Relaxed structures from a DFT study of Ni on Se's site in free-standing monolayer 2H-MoSe2

They can include metastable forms and reference structures, such as a clean host or a free molecule. Learned potentials proposed many of the starting structures, and made any amorphous part.

A slab (Mo36NiSe71, charge -2, net moment 2 μB), relaxed in HSE06:
108
Lattice="19.6876 0 0 -9.8438 17.05 0 0 0 19" pbc="T T F"
Se 0 1.895 7.82
Se 3.325 1.874 7.807
Se 16.363 1.875 7.807
Se -1.646 4.783 7.807
Se 1.645 4.782 7.808
Se -8.165 16.076 7.808
Se 8.166 16.076 7.808
Se 6.578 1.888 7.877
Se 9.844 1.891 7.895
Se 13.11 1.888 7.877
Se 4.923 4.736 7.878
Se 8.204 4.734 7.895
Se 11.483 4.734 7.895
Se 14.765 4.736 7.878
Se -3.283 7.593 7.877
Se 0 7.6 7.87
Se 3.283 7.593 7.878
Se 6.562 7.58 7.895
Se 9.844 7.578 7.901
Se 13.126 7.58 7.895
Se -4.919 10.421 7.895
Se -1.639 10.429 7.888
Se 1.64 10.429 7.888
Se 4.919 10.421 7.896
Se 8.201 10.42 7.895
Se 11.487 10.42 7.895
Se -6.55 13.252 7.878
Se -3.272 13.256 7.887
Se 0 13.26 7.893
Se 3.272 13.256 7.888
Se 6.551 13.252 7.878
Se 9.844 13.261 7.879
Se -4.901 16.09 7.869
Se -1.632 16.096 7.887
Se 1.633 16.096 7.887
Se 4.901 16.09 7.869
Mo 1.689 2.866 9.408
Mo 17.999 2.868 9.407
Mo 9.844 16.999 9.409
Mo 4.922 2.824 9.506
Mo 8.202 2.837 9.541
Mo 11.486 2.837 9.541
Mo 14.766 2.824 9.506
Mo -3.266 5.691 9.506
Mo 0 5.689 9.489
Mo 3.266 5.69 9.507
Mo 6.56 5.681 9.536
Mo 9.844 5.68 9.546
Mo 13.128 5.681 9.536
Mo -4.917 8.526 9.541
Mo -1.641 8.534 9.529
Mo 1.641 8.534 9.529
Mo 4.917 8.526 9.541
Mo 8.201 8.526 9.546
Mo 11.487 8.527 9.546
Mo -6.559 11.37 9.541
Mo -3.276 11.369 9.542
Mo 0 11.369 9.541
Mo 3.276 11.369 9.542
Mo 6.559 11.37 9.541
Mo 9.844 11.371 9.536
Mo -8.189 14.218 9.507
Mo -4.913 14.203 9.529
Mo -1.638 14.206 9.541
Mo 1.639 14.206 9.541
Mo 4.914 14.203 9.529
Mo 8.189 14.218 9.507
Mo -6.554 17.046 9.488
Mo -3.272 17.044 9.528
Mo 0 17.044 9.542
Mo 3.273 17.045 9.528
Mo 6.555 17.046 9.488
Ni 0 1.896 10.996
Se 3.218 1.892 11.132
Se 16.471 1.893 11.132
Se -1.607 4.679 11.132
Se 1.607 4.678 11.131
Se -8.234 16.161 11.132
Se 8.235 16.161 11.132
Se 6.543 1.889 11.177
Se 9.844 1.891 11.19
Se 13.145 1.889 11.177
Se 4.896 4.72 11.157
Se 8.195 4.731 11.189
Se 11.493 4.732 11.189
Se 14.792 4.721 11.157
Se -3.267 7.563 11.177
Se 0 7.56 11.161
Se 3.267 7.562 11.178
Se 6.555 7.572 11.19
Se 9.844 7.578 11.193
Se 13.133 7.572 11.189
Se -4.919 10.421 11.19
Se -1.638 10.415 11.189
Se 1.639 10.415 11.189
Se 4.919 10.421 11.19
Se 8.204 10.429 11.19
Se 11.484 10.429 11.19
Se -6.568 13.281 11.178
Se -3.283 13.264 11.189
Se 0 13.261 11.191
Se 3.283 13.264 11.189
Se 6.568 13.281 11.178
Se 9.844 13.292 11.158
Se -4.935 16.11 11.161
Se -1.644 16.102 11.189
Se 1.645 16.102 11.189
Se 4.936 16.111 11.161

A slab (Mo36NiSe71, charge +1, net moment 1 μB), relaxed in r2SCAN+rVV10:
108
Lattice="19.822 0 0 -9.911 17.1663 0 0 0 19" pbc="T T F"
Se 0.004 1.91 7.778
Se 3.303 1.927 7.836
Se 16.509 1.916 7.827
Se -1.662 4.79 7.798
Se 1.668 4.758 7.836
Se -8.246 16.193 7.798
Se 8.262 16.2 7.827
Se 6.606 1.917 7.893
Se 9.909 1.913 7.903
Se 13.212 1.916 7.892
Se 4.957 4.769 7.896
Se 8.256 4.77 7.906
Se 11.556 4.77 7.9
Se 14.858 4.771 7.879
Se -3.31 7.634 7.878
Se 0.007 7.635 7.873
Se 3.312 7.624 7.893
Se 6.607 7.626 7.906
Se 9.906 7.627 7.903
Se 13.209 7.631 7.892
Se -4.956 10.49 7.889
Se -1.648 10.495 7.885
Se 1.661 10.492 7.894
Se 4.96 10.486 7.903
Se 8.257 10.484 7.9
Se 11.561 10.485 7.892
Se -6.606 13.344 7.878
Se 6.613 13.345 7.892
Se 9.909 13.344 7.879
Se -3.298 13.353 7.885
Se 0.007 13.356 7.895
Se 3.311 13.353 7.898
Se -4.947 16.216 7.873
Se -1.646 16.22 7.893
Se 1.657 16.219 7.898
Se 4.954 16.212 7.886
Mo 0.033 0.004 9.432
Mo -1.632 2.887 9.432
Mo 3.272 0.015 9.494
Mo 6.602 0.008 9.543
Mo 16.551 0.019 9.506
Mo 1.613 2.839 9.464
Mo 4.932 2.855 9.541
Mo 14.889 2.863 9.533
Mo -3.292 5.71 9.52
Mo -0.003 5.687 9.494
Mo 3.287 5.705 9.541
Mo 13.217 5.723 9.549
Mo -4.955 8.58 9.545
Mo -1.651 8.577 9.534
Mo 1.656 8.575 9.543
Mo -6.609 11.446 9.545
Mo -3.303 11.445 9.544
Mo 0.004 11.443 9.548
Mo 9.913 11.446 9.549
Mo -8.264 14.321 9.52
Mo -4.96 14.309 9.534
Mo -1.651 14.31 9.548
Mo 8.272 14.323 9.533
Mo 9.915 0.005 9.557
Mo 13.228 0.012 9.55
Mo 8.253 2.863 9.561
Mo 11.567 2.864 9.559
Mo 6.602 5.719 9.563
Mo 9.909 5.722 9.563
Mo 4.954 8.577 9.561
Mo 8.259 8.582 9.564
Mo 11.562 8.583 9.556
Mo 3.31 11.445 9.557
Mo 6.612 11.447 9.559
Mo 1.66 14.31 9.554
Mo 4.972 14.311 9.55
Ni -0.15 1.821 11.068
Se 3.217 1.898 11.164
Se 6.584 1.907 11.207
Se 9.911 1.91 11.217
Se 13.24 1.917 11.205
Se 16.606 1.92 11.161
Se -1.616 4.722 11.156
Se 1.6 4.698 11.164
Se 4.936 4.757 11.207
Se 8.255 4.767 11.222
Se 11.569 4.771 11.216
Se 14.882 4.77 11.192
Se -3.294 7.613 11.19
Se -0.002 7.595 11.175
Se 3.291 7.609 11.207
Se 6.604 7.627 11.222
Se 9.913 7.631 11.22
Se 13.22 7.63 11.209
Se -4.954 10.491 11.202
Se -1.65 10.483 11.199
Se 1.652 10.482 11.206
Se 4.957 10.49 11.217
Se 8.264 10.495 11.216
Se 11.566 10.495 11.209
Se -6.617 13.368 11.19
Se -3.31 13.357 11.199
Se 0.002 13.353 11.206
Se 3.316 13.359 11.211
Se 6.629 13.369 11.206
Se 9.92 13.365 11.192
Se -4.987 16.228 11.175
Se -1.659 16.217 11.206
Se 1.664 16.22 11.211
Se 4.991 16.233 11.189
Se -8.282 16.267 11.156
Se 8.314 16.283 11.161

A slab (Mo36NiSe71, charge +1, net moment 1 μB), relaxed in rev-vdW-DF2:
108
Lattice="19.8217 0 0 -9.9108 17.1661 0 0 0 19" pbc="T T F"
Se 0 1.91 7.768
Se 3.321 1.912 7.791
Se 16.501 1.911 7.791
Se -1.662 4.77 7.808
Se 1.662 4.771 7.808
Se -8.268 16.203 7.807
Se 8.268 16.203 7.807
Se 6.611 1.913 7.864
Se 9.911 1.912 7.874
Se 13.211 1.913 7.865
Se 4.959 4.774 7.864
Se 8.263 4.772 7.877
Se 11.559 4.772 7.877
Se 14.863 4.774 7.864
Se -3.311 7.628 7.871
Se 0 7.632 7.864
Se 3.311 7.628 7.871
Se 6.609 7.633 7.88
Se 9.911 7.634 7.882
Se 13.213 7.633 7.88
Se -4.959 10.491 7.88
Se -1.653 10.486 7.877
Se 1.653 10.486 7.877
Se 4.959 10.491 7.88
Se 8.261 10.49 7.881
Se 11.561 10.49 7.881
Se -6.611 13.347 7.868
Se -3.306 13.347 7.873
Se 0 13.349 7.875
Se 3.306 13.347 7.874
Se 6.611 13.347 7.868
Se 9.911 13.351 7.868
Se -4.953 16.212 7.857
Se -1.649 16.212 7.871
Se 1.649 16.212 7.871
Se 4.953 16.212 7.857
Mo 1.656 2.843 9.441
Mo 18.166 2.843 9.442
Mo 0 0.027 9.45
Mo 3.273 0.021 9.495
Mo 6.602 0.005 9.535
Mo 9.911 0.004 9.546
Mo 13.22 0.005 9.535
Mo 16.548 0.02 9.495
Mo 4.936 2.859 9.522
Mo 8.255 2.862 9.547
Mo 11.567 2.862 9.548
Mo 14.885 2.859 9.523
Mo -3.289 5.705 9.53
Mo 0 5.689 9.504
Mo 3.289 5.705 9.53
Mo 6.606 5.72 9.548
Mo 13.216 5.72 9.548
Mo -1.655 8.569 9.544
Mo 1.655 8.569 9.544
Mo 0 11.44 9.549
Mo -8.262 14.328 9.528
Mo -4.964 14.31 9.538
Mo -1.655 14.305 9.546
Mo 1.655 14.305 9.546
Mo 4.964 14.31 9.538
Mo 8.262 14.328 9.528
Mo 9.911 5.727 9.555
Mo -4.954 8.582 9.553
Mo 4.954 8.582 9.553
Mo 8.259 8.584 9.557
Mo 11.562 8.584 9.557
Mo -6.611 11.449 9.553
Mo -3.304 11.441 9.551
Mo 3.305 11.441 9.551
Mo 6.611 11.449 9.552
Mo 9.911 11.451 9.552
Ni 0 1.969 11.063
Se 3.239 1.904 11.176
Se 6.584 1.91 11.208
Se 9.911 1.909 11.221
Se 13.237 1.91 11.208
Se 16.583 1.904 11.176
Se -1.615 4.694 11.177
Se 1.615 4.694 11.177
Se 4.944 4.759 11.207
Se 8.256 4.766 11.225
Se 11.566 4.767 11.225
Se 14.878 4.759 11.207
Se -3.298 7.606 11.216
Se 0 7.594 11.199
Se 3.298 7.606 11.216
Se 6.604 7.626 11.227
Se 9.911 7.632 11.232
Se 13.218 7.626 11.227
Se -4.957 10.493 11.226
Se -1.651 10.479 11.22
Se 1.651 10.479 11.22
Se 4.957 10.493 11.226
Se 8.261 10.497 11.228
Se 11.561 10.497 11.228
Se -6.62 13.373 11.214
Se -3.313 13.357 11.217
Se 0 13.353 11.219
Se 3.313 13.357 11.217
Se 6.62 13.373 11.213
Se 9.911 13.376 11.208
Se -4.986 16.233 11.19
Se -1.659 16.217 11.215
Se 1.659 16.217 11.215
Se 4.986 16.233 11.19
Se -8.298 16.286 11.173
Se 8.297 16.285 11.173

A slab (Mo36NiSe71), relaxed in rev-vdW-DF2:
108
Lattice="19.8217 0 0 -9.9108 17.1661 0 0 0 19" pbc="T T F"
Se 0 1.907 7.758
Se 3.315 1.916 7.807
Se 16.508 1.916 7.809
Se -1.665 4.773 7.808
Se 1.664 4.774 7.807
Se -8.262 16.198 7.808
Se 8.261 16.198 7.808
Se 6.611 1.911 7.877
Se 9.911 1.91 7.893
Se 13.211 1.911 7.878
Se 4.959 4.77 7.876
Se 8.261 4.77 7.893
Se 11.561 4.769 7.893
Se 14.863 4.77 7.876
Se -3.309 7.63 7.877
Se -0.001 7.634 7.867
Se 3.309 7.631 7.877
Se 6.609 7.63 7.893
Se 9.911 7.629 7.899
Se 13.212 7.63 7.893
Se -4.958 10.489 7.893
Se -1.654 10.492 7.884
Se 1.654 10.492 7.884
Se 4.958 10.489 7.892
Se 8.259 10.488 7.893
Se 11.562 10.488 7.894
Se -6.609 13.346 7.878
Se -3.304 13.349 7.884
Se 3.303 13.349 7.884
Se 6.608 13.346 7.878
Se 9.911 13.348 7.876
Se 0 13.351 7.888
Se -4.952 16.21 7.867
Se -1.65 16.213 7.884
Se 1.65 16.213 7.884
Se 4.952 16.21 7.868
Mo 0 0.027 9.441
Mo -1.626 2.847 9.443
Mo 1.629 2.848 9.44
Mo 3.274 0.018 9.501
Mo 6.601 0.005 9.547
Mo 13.22 0.005 9.548
Mo 16.548 0.017 9.502
Mo 4.936 2.854 9.533
Mo 14.886 2.854 9.534
Mo -3.288 5.709 9.534
Mo -0.001 5.688 9.501
Mo 3.288 5.709 9.533
Mo -1.653 8.576 9.547
Mo 1.653 8.575 9.547
Mo -8.263 14.326 9.534
Mo -4.963 14.308 9.547
Mo 4.962 14.308 9.548
Mo 8.263 14.325 9.534
Mo 9.911 0 9.56
Mo 8.253 2.861 9.562
Mo 11.569 2.861 9.563
Mo 6.603 5.72 9.561
Mo 9.911 5.72 9.569
Mo 13.218 5.72 9.561
Mo -4.953 8.578 9.563
Mo 4.952 8.578 9.562
Mo 8.258 8.584 9.569
Mo 11.564 8.584 9.57
Mo -6.61 11.449 9.563
Mo -3.304 11.444 9.56
Mo 0 11.44 9.557
Mo 3.303 11.444 9.56
Mo 6.61 11.449 9.563
Mo 9.91 11.449 9.561
Mo -1.655 14.307 9.557
Mo 1.655 14.307 9.557
Ni 0.006 1.906 11.078
Se 3.217 1.908 11.173
Se 6.58 1.908 11.221
Se 9.911 1.906 11.233
Se 13.242 1.908 11.222
Se 16.606 1.907 11.174
Se -1.608 4.694 11.174
Se 1.608 4.693 11.173
Se 4.934 4.756 11.214
Se 8.252 4.765 11.238
Se 11.569 4.765 11.238
Se 14.887 4.756 11.214
Se -3.291 7.606 11.221
Se 0 7.59 11.198
Se 3.29 7.606 11.221
Se 6.601 7.625 11.237
Se 9.911 7.629 11.242
Se 13.221 7.625 11.238
Se -4.955 10.49 11.233
Se -1.651 10.48 11.227
Se 1.65 10.48 11.227
Se 4.954 10.491 11.233
Se 8.259 10.498 11.238
Se 11.562 10.498 11.238
Se -6.621 13.374 11.221
Se -3.312 13.358 11.227
Se 0 13.351 11.228
Se 3.312 13.358 11.227
Se 6.621 13.374 11.221
Se 9.911 13.376 11.214
Se -4.99 16.232 11.198
Se -1.662 16.216 11.227
Se 1.661 16.216 11.227
Se 4.989 16.232 11.198
Se -8.303 16.289 11.174
Se 8.303 16.287 11.174

A slab (Mo36NiSe71, charge -1, net moment 1 μB), relaxed in rev-vdW-DF2:
108
Lattice="19.8217 0 0 -9.9108 17.1661 0 0 0 19" pbc="T T F"
Se -0.001 1.927 7.772
Se 3.349 1.9 7.781
Se 16.472 1.9 7.781
Se -1.663 4.78 7.807
Se 1.662 4.778 7.809
Se -8.262 16.214 7.814
Se 8.263 16.215 7.816
Se 6.625 1.903 7.856
Se 9.911 1.905 7.872
Se 13.197 1.904 7.857
Se 4.961 4.771 7.862
Se 8.262 4.771 7.876
Se 11.559 4.771 7.877
Se 14.859 4.772 7.861
Se -3.309 7.632 7.869
Se 0 7.628 7.862
Se 3.308 7.63 7.869
Se 6.609 7.635 7.883
Se 9.91 7.637 7.888
Se 13.212 7.636 7.883
Se -4.959 10.492 7.884
Se -1.653 10.488 7.875
Se 1.653 10.488 7.875
Se 4.959 10.492 7.885
Se 8.261 10.499 7.887
Se 11.561 10.499 7.887
Se -3.301 13.344 7.872
Se 0 13.344 7.874
Se 3.301 13.345 7.872
Se -6.61 13.355 7.871
Se 6.61 13.356 7.872
Se 9.911 13.363 7.876
Se -4.943 16.203 7.852
Se -1.646 16.204 7.866
Se 1.646 16.205 7.866
Se 4.944 16.204 7.853
Mo 1.697 2.827 9.426
Mo 18.124 2.831 9.424
Mo 3.302 0.017 9.494
Mo 6.612 -0.002 9.53
Mo 13.21 -0.001 9.53
Mo 16.52 0.018 9.495
Mo 0.003 0.052 9.462
Mo 4.957 2.845 9.512
Mo 14.864 2.846 9.512
Mo 8.259 2.858 9.543
Mo 11.562 2.858 9.544
Mo -3.295 5.711 9.522
Mo -0.001 5.697 9.504
Mo 3.293 5.71 9.522
Mo 6.607 5.72 9.544
Mo 13.214 5.721 9.545
Mo -1.651 8.576 9.54
Mo 1.651 8.576 9.541
Mo 0 11.438 9.548
Mo -8.259 14.335 9.531
Mo -4.953 14.307 9.537
Mo -1.651 14.302 9.543
Mo 1.652 14.302 9.544
Mo 4.953 14.307 9.538
Mo 8.26 14.335 9.532
Mo 0 17.161 9.542
Mo 9.91 5.723 9.553
Mo -4.952 8.581 9.553
Mo 4.952 8.58 9.553
Mo 8.258 8.59 9.558
Mo 11.563 8.59 9.558
Mo -3.301 11.444 9.55
Mo 3.301 11.444 9.55
Mo -6.609 11.456 9.554
Mo 6.609 11.456 9.555
Mo 9.911 11.46 9.555
Ni -0.001 1.962 11.01
Se 3.255 1.899 11.175
Se 6.593 1.903 11.204
Se 9.911 1.902 11.214
Se 13.229 1.903 11.204
Se 16.568 1.902 11.175
Se -1.622 4.678 11.159
Se 1.62 4.676 11.159
Se 4.94 4.749 11.194
Se 14.881 4.75 11.194
Se 8.254 4.763 11.219
Se 11.567 4.764 11.219
Se -3.292 7.604 11.212
Se 0 7.592 11.195
Se 3.291 7.603 11.212
Se 6.602 7.624 11.223
Se 9.911 7.631 11.227
Se 13.219 7.625 11.223
Se -4.954 10.493 11.223
Se -1.65 10.479 11.218
Se 1.65 10.479 11.219
Se 4.954 10.492 11.223
Se 8.259 10.504 11.228
Se 11.562 10.504 11.228
Se 0 13.348 11.216
Se -6.616 13.381 11.213
Se -3.306 13.355 11.216
Se 3.306 13.356 11.217
Se 6.616 13.381 11.214
Se 9.911 13.39 11.21
Se -4.972 16.227 11.187
Se -1.656 16.212 11.211
Se 1.656 16.212 11.211
Se 4.973 16.228 11.188
Se -8.287 16.303 11.174
Se 8.29 16.304 11.173

A slab (Mo36NiSe71, charge -2, net moment 2 μB), relaxed in rev-vdW-DF2:
108
Lattice="19.8217 0 0 -9.9108 17.1661 0 0 0 19" pbc="T T F"
Se 0.001 1.908 7.779
Se 3.336 1.896 7.789
Se 16.491 1.897 7.792
Se -1.658 4.8 7.791
Se 1.657 4.797 7.792
Se 0 7.648 7.845
Se -8.237 16.194 7.794
Se -4.939 16.203 7.845
Se 4.94 16.203 7.845
Se 8.235 16.191 7.791
Se 6.618 1.903 7.858
Se 9.912 1.906 7.874
Se 13.206 1.903 7.858
Se 4.955 4.769 7.86
Se 8.26 4.767 7.877
Se 11.563 4.767 7.878
Se 14.867 4.768 7.86
Se -3.305 7.64 7.859
Se 3.305 7.639 7.858
Se 6.607 7.631 7.878
Se 9.911 7.63 7.884
Se 13.216 7.631 7.878
Se -4.954 10.492 7.876
Se -1.651 10.498 7.865
Se 1.652 10.498 7.865
Se 4.954 10.491 7.875
Se 8.258 10.491 7.878
Se 11.565 10.491 7.879
Se -6.599 13.346 7.859
Se -3.296 13.348 7.865
Se 3.297 13.348 7.864
Se 6.599 13.345 7.859
Se 0 13.351 7.868
Se 9.912 13.352 7.861
Se -1.645 16.208 7.864
Se 1.645 16.208 7.864
Mo 1.681 2.872 9.424
Mo 18.147 2.877 9.426
Mo 9.906 17.139 9.426
Mo 3.307 0.001 9.491
Mo 4.95 2.845 9.511
Mo 14.875 2.844 9.512
Mo 8.257 2.856 9.543
Mo 11.567 2.856 9.544
Mo -3.286 5.725 9.512
Mo -0.001 5.724 9.491
Mo 3.285 5.723 9.512
Mo 6.602 5.718 9.54
Mo 13.221 5.719 9.541
Mo -4.949 8.584 9.545
Mo -1.648 8.59 9.529
Mo 1.649 8.59 9.529
Mo 4.949 8.583 9.544
Mo -3.298 11.447 9.542
Mo 0 11.446 9.54
Mo 3.299 11.447 9.542
Mo 6.604 11.449 9.544
Mo -6.604 11.45 9.545
Mo 9.911 11.452 9.541
Mo -8.248 14.321 9.513
Mo -4.947 14.305 9.529
Mo -1.65 14.304 9.539
Mo 1.65 14.304 9.539
Mo 4.948 14.304 9.529
Mo 8.248 14.319 9.513
Mo -3.299 17.16 9.528
Mo 0 17.16 9.541
Mo 3.299 17.159 9.528
Mo 6.606 17.163 9.492
Mo 9.911 5.719 9.551
Mo 8.257 8.585 9.552
Mo 11.566 8.585 9.552
Ni 0.002 1.91 10.938
Se 3.234 1.903 11.161
Se 6.586 1.9 11.201
Se 9.912 1.902 11.213
Se 13.238 1.9 11.202
Se 16.593 1.902 11.159
Se -1.611 4.708 11.161
Se 1.609 4.704 11.159
Se 4.926 4.752 11.185
Se 8.25 4.763 11.215
Se 11.573 4.763 11.216
Se 14.896 4.751 11.186
Se -3.286 7.614 11.202
Se 0 7.611 11.185
Se 3.286 7.613 11.202
Se 6.598 7.623 11.216
Se 9.911 7.629 11.221
Se 13.225 7.624 11.216
Se -4.951 10.493 11.215
Se -1.649 10.486 11.211
Se 1.65 10.486 11.21
Se 4.951 10.493 11.214
Se 8.259 10.502 11.216
Se 11.563 10.502 11.217
Se -6.612 13.376 11.203
Se -3.305 13.356 11.211
Se 0 13.352 11.211
Se 3.306 13.356 11.21
Se 6.612 13.374 11.202
Se 9.911 13.386 11.187
Se -4.971 16.222 11.185
Se -1.656 16.212 11.21
Se 1.657 16.212 11.21
Se 4.972 16.222 11.185
Se -8.292 16.283 11.159
Se 8.29 16.277 11.162
